Relaxed crystal structures

In2GaAs3 (P3m1), relaxed in r2SCAN+rVV10:
{"group": "P3m1", "cell": {"a": 4.199, "c": 10.319}, "sites": [["Ga", "1a", 0, 0, 0], ["As", "1a", 0, 0, 0.2367], ["In", "1b", "1/3", "2/3", 0.3275], ["As", "1b", "1/3", "2/3", 0.5815], ["In", "1c", "2/3", "1/3", 0.673], ["As", "1c", "2/3", "1/3", 0.9285]]}

In4GaAs5 (Imm2), relaxed in r2SCAN+rVV10:
{"group": "Imm2", "cell": {"a": 4.232, "b": 21.203, "c": 5.999}, "sites": [["Ga", "2a", 0, 0, 0], ["In", "4d", 0, 0.1972, 0.0057], ["In", "4d", 0, 0.4037, 0.0023], ["As", "2b", 0, 0.5, 0.724], ["As", "4d", 0, 0.0939, 0.7617], ["As", "4d", 0, 0.3001, 0.7621]]}
